Relaxed structures: Fm-3m Ag(111) on P63/mmc Li3P(10-10)

14 cells of Ag(111) on 3 of Li3P(10-10), with [2-31] along [0001]; the film is strained by −1.4% and −4.3% in the plane and +2.4% along its normal. The learned potential PET-MAD placed the film on the substrate, for up to three pairs of terminations. DFT then relaxed up to 6 Å on each side of the interface, with the rest of the substrate held and the rest of the film rigid, and the same atoms of each slab alone.

The interface (Ag70Li126P42), relaxed in r2SCAN+rVV10:
238
Lattice="0 7.5338 0 -12.6631 0 0 0 0 50.4" pbc="T T F"
Li -10.546 5.649 6.914
Li -6.325 5.649 6.914
Li -2.104 5.649 6.914
P -12.658 5.648 8.126
P -8.437 5.648 8.126
P -4.216 5.648 8.126
Li -12.661 0.558 8.183
Li -8.44 0.558 8.183
Li -4.219 0.558 8.183
Li -8.445 3.203 8.183
Li -4.224 3.203 8.183
Li -0.003 3.203 8.183
P -10.551 1.881 9.185
P -6.33 1.881 9.185
P -2.109 1.881 9.185
Li -10.555 4.408 9.318
Li -6.334 4.408 9.318
Li -2.113 4.408 9.318
Li -10.55 6.889 9.322
Li -6.329 6.889 9.322
Li -2.108 6.889 9.322
Li -8.441 1.877 10.493
Li -4.22 1.877 10.493
Li 0.001 1.877 10.493
Li -12.662 5.645 10.541
Li -8.441 5.645 10.541
Li -4.219 5.645 10.541
Li -10.555 0.635 11.727
Li -6.334 0.635 11.727
Li -2.113 0.635 11.727
Li -10.553 3.132 11.726
Li -6.332 3.132 11.726
Li -2.111 3.132 11.726
P -10.552 5.651 11.748
P -6.33 5.651 11.748
P -2.109 5.651 11.748
P -8.442 1.883 12.939
P -4.221 1.883 12.939
P 0 1.883 12.939
Li -8.442 4.399 12.939
Li -4.221 4.399 12.939
Li 0 4.399 12.939
Li -8.442 6.902 12.939
Li -4.221 6.902 12.939
Li 0 6.902 12.939
Li -10.553 1.883 14.158
Li -6.332 1.883 14.158
Li -2.11 1.883 14.158
Li -10.553 5.65 14.158
Li -6.332 5.65 14.158
Li -2.11 5.65 14.158
Li -8.442 0.632 15.376
Li -4.221 0.632 15.376
Li 0 0.632 15.376
Li -8.442 3.135 15.376
Li -4.221 3.135 15.376
Li 0 3.135 15.376
P -8.442 5.65 15.376
P -4.221 5.65 15.376
P 0 5.65 15.376
P -10.553 1.883 16.595
P -6.332 1.883 16.595
P -2.11 1.883 16.595
Li -10.553 4.399 16.595
Li -6.332 4.399 16.595
Li -2.11 4.399 16.595
Li -10.553 6.902 16.595
Li -6.332 6.902 16.595
Li -2.11 6.902 16.595
Li -8.442 1.883 17.813
Li -4.221 1.883 17.813
Li 0 1.883 17.813
Li -8.442 5.65 17.813
Li -4.221 5.65 17.813
Li 0 5.65 17.813
Li -10.553 0.632 19.032
Li -6.332 0.632 19.032
Li -2.11 0.632 19.032
Li -10.553 3.135 19.032
Li -6.332 3.135 19.032
Li -2.11 3.135 19.032
P -10.553 5.65 19.032
P -6.332 5.65 19.032
P -2.11 5.65 19.032
P -8.442 1.883 20.25
P -4.221 1.883 20.25
P 0 1.883 20.25
Li -8.442 4.399 20.25
Li -4.221 4.399 20.25
Li 0 4.399 20.25
Li -8.442 6.902 20.25
Li -4.221 6.902 20.25
Li 0 6.902 20.25
Li -10.553 1.883 21.469
Li -6.332 1.883 21.469
Li -2.11 1.883 21.469
Li -10.553 5.65 21.469
Li -6.332 5.65 21.469
Li -2.11 5.65 21.469
Li -8.442 0.632 22.687
Li -4.221 0.632 22.687
Li 0 0.632 22.687
Li -8.442 3.135 22.687
Li -4.221 3.135 22.687
Li 0 3.135 22.687
P -8.442 5.65 22.687
P -4.221 5.65 22.687
P 0 5.65 22.687
P -10.553 1.883 23.906
P -6.332 1.883 23.906
P -2.11 1.883 23.906
Li -10.553 4.399 23.906
Li -6.332 4.399 23.906
Li -2.11 4.399 23.906
Li -10.553 6.902 23.906
Li -6.332 6.902 23.906
Li -2.11 6.902 23.906
Li -8.442 1.883 25.124
Li -4.221 1.883 25.124
Li 0 1.883 25.124
Li -8.442 5.65 25.124
Li -4.221 5.65 25.124
Li 0 5.65 25.124
Li -10.553 0.632 26.343
Li -6.332 0.632 26.343
Li -2.11 0.632 26.343
Li -10.553 3.135 26.343
Li -6.332 3.135 26.343
Li -2.11 3.135 26.343
P -10.553 5.65 26.343
P -6.332 5.65 26.343
P -2.11 5.65 26.343
Li -8.434 4.442 27.338
P -12.657 1.884 27.525
P -8.433 1.942 27.498
P -4.24 1.867 27.526
Li -0.011 4.424 27.532
Li -4.278 6.844 27.454
Li -12.64 6.865 27.522
Li -4.22 4.369 27.643
Li -8.421 6.983 27.765
Li -10.523 1.591 28.729
Li -2.119 2.224 28.679
Li -2.131 5.703 28.844
Li -6.355 1.786 28.853
Li -10.529 5.538 28.891
Li -6.346 5.519 28.883
Li -3.86 0.555 29.591
Li -8.638 3.179 29.618
Li -0.226 0.609 29.755
Li -12.533 3.155 29.834
P -0.019 5.655 30.003
P -4.212 5.704 30.125
Li -4.23 3.098 30.29
P -8.447 5.663 30.28
Li -8.496 0.687 30.736
P -2.148 1.808 31.024
P -10.54 2.02 31.089
Li -6.336 6.972 31.129
Li -10.819 7.001 31.232
P -6.339 1.966 31.314
Li -2.018 4.302 31.281
Li -6.065 4.492 31.436
Li -1.859 6.86 31.438
Li -10.94 4.441 31.539
Li -4.215 0.699 31.922
Li -8.409 3.394 31.871
Li -0.029 1.802 32.054
Ag -8.543 6.169 33.017
Ag -10.374 0.989 33.518
Ag -7.613 1.42 33.572
Ag -2.221 2.503 33.624
Ag -4.025 4.715 33.787
Ag -1.278 5.234 33.899
Ag -4.973 2.044 33.962
Ag -6.785 4.177 34.035
Ag -11.168 5.838 33.988
Ag -5.898 6.799 33.973
Ag -0.394 0.34 34.098
Ag -12.173 3.141 34.112
Ag -9.487 3.638 34.113
Ag -3.117 7.338 34.074
Ag -8.819 0.276 35.808
Ag -2.498 4.085 36.214
Ag -6.142 0.863 36.328
Ag -3.416 1.439 36.301
Ag -0.711 1.966 36.348
Ag -7.917 2.953 36.33
Ag -5.209 3.574 36.336
Ag -10.616 2.433 36.372
Ag -12.433 4.674 36.392
Ag -9.718 5.189 36.391
Ag -7.049 5.723 36.367
Ag -4.326 6.241 36.364
Ag -1.593 6.786 36.406
Ag -11.491 7.359 36.363
Ag -4.585 0.304 38.729
Ag -1.871 0.842 38.729
Ag -11.821 1.38 38.729
Ag -9.107 1.918 38.729
Ag -6.394 2.456 38.729
Ag -3.68 2.994 38.729
Ag -0.967 3.532 38.729
Ag -10.916 4.071 38.729
Ag -8.203 4.609 38.729
Ag -5.489 5.147 38.729
Ag -2.776 5.685 38.729
Ag -0.062 6.223 38.729
Ag -10.012 6.761 38.729
Ag -7.298 7.299 38.729
Ag -0.347 0.278 41.129
Ag -10.297 0.816 41.129
Ag -7.583 1.355 41.129
Ag -4.87 1.893 41.129
Ag -2.156 2.431 41.129
Ag -12.106 2.969 41.129
Ag -9.392 3.507 41.129
Ag -6.679 4.045 41.129
Ag -3.965 4.583 41.129
Ag -1.252 5.121 41.129
Ag -11.201 5.66 41.129
Ag -8.488 6.198 41.129
Ag -5.774 6.736 41.129
Ag -3.061 7.274 41.129
Ag -8.778 0.261 43.557
Ag -6.065 0.799 43.557
Ag -3.351 1.337 43.557
Ag -0.638 1.875 43.557
Ag -10.587 2.413 43.557
Ag -7.874 2.951 43.557
Ag -5.16 3.489 43.557
Ag -2.447 4.028 43.557
Ag -12.396 4.566 43.557
Ag -9.683 5.104 43.557
Ag -6.969 5.642 43.557
Ag -4.256 6.18 43.557
Ag -1.542 6.718 43.557
Ag -11.492 7.256 43.557

The strained slab of Fm-3m Ag(111) alone (Ag70), relaxed in r2SCAN+rVV10:
70
Lattice="0 7.5338 0 -12.6631 0 0 0 0 23.04" pbc="T T F"
Ag -0.428 0.356 6.694
Ag -10.378 0.894 6.694
Ag -7.664 1.434 6.692
Ag -4.951 1.971 6.695
Ag -2.237 2.509 6.691
Ag -12.187 3.047 6.695
Ag -9.474 3.584 6.691
Ag -6.763 4.121 6.693
Ag -4.049 4.662 6.695
Ag -1.333 5.199 6.692
Ag -11.282 5.737 6.694
Ag -8.569 6.276 6.693
Ag -5.856 6.812 6.696
Ag -3.142 7.352 6.691
Ag -8.851 0.329 9.119
Ag -6.138 0.868 9.121
Ag -3.424 1.407 9.119
Ag -0.711 1.944 9.121
Ag -10.662 2.481 9.121
Ag -7.95 3.021 9.119
Ag -5.235 3.558 9.122
Ag -2.521 4.096 9.119
Ag -12.471 4.635 9.12
Ag -9.758 5.173 9.12
Ag -7.044 5.711 9.121
Ag -4.33 6.25 9.121
Ag -1.616 6.787 9.12
Ag -11.566 7.325 9.12
Ag -4.61 0.299 11.521
Ag -1.897 0.837 11.521
Ag -11.846 1.375 11.521
Ag -9.133 1.913 11.521
Ag -6.419 2.451 11.521
Ag -3.706 2.989 11.521
Ag -0.992 3.527 11.521
Ag -10.942 4.066 11.521
Ag -8.228 4.604 11.521
Ag -5.515 5.142 11.521
Ag -2.801 5.68 11.521
Ag -0.088 6.218 11.521
Ag -10.037 6.756 11.521
Ag -7.324 7.294 11.521
Ag -0.373 0.273 13.921
Ag -10.322 0.811 13.921
Ag -7.609 1.349 13.921
Ag -4.895 1.887 13.921
Ag -2.182 2.426 13.921
Ag -12.131 2.964 13.921
Ag -9.418 3.502 13.921
Ag -6.705 4.04 13.921
Ag -3.991 4.578 13.921
Ag -1.277 5.116 13.921
Ag -11.227 5.654 13.921
Ag -8.514 6.192 13.921
Ag -5.8 6.731 13.921
Ag -3.086 7.269 13.921
Ag -8.804 0.256 16.349
Ag -6.091 0.794 16.349
Ag -3.377 1.332 16.349
Ag -0.663 1.87 16.349
Ag -10.613 2.408 16.349
Ag -7.9 2.946 16.349
Ag -5.186 3.484 16.349
Ag -2.473 4.022 16.349
Ag -12.422 4.56 16.349
Ag -9.709 5.099 16.349
Ag -6.995 5.637 16.349
Ag -4.282 6.175 16.349
Ag -1.568 6.713 16.349
Ag -11.518 7.251 16.349
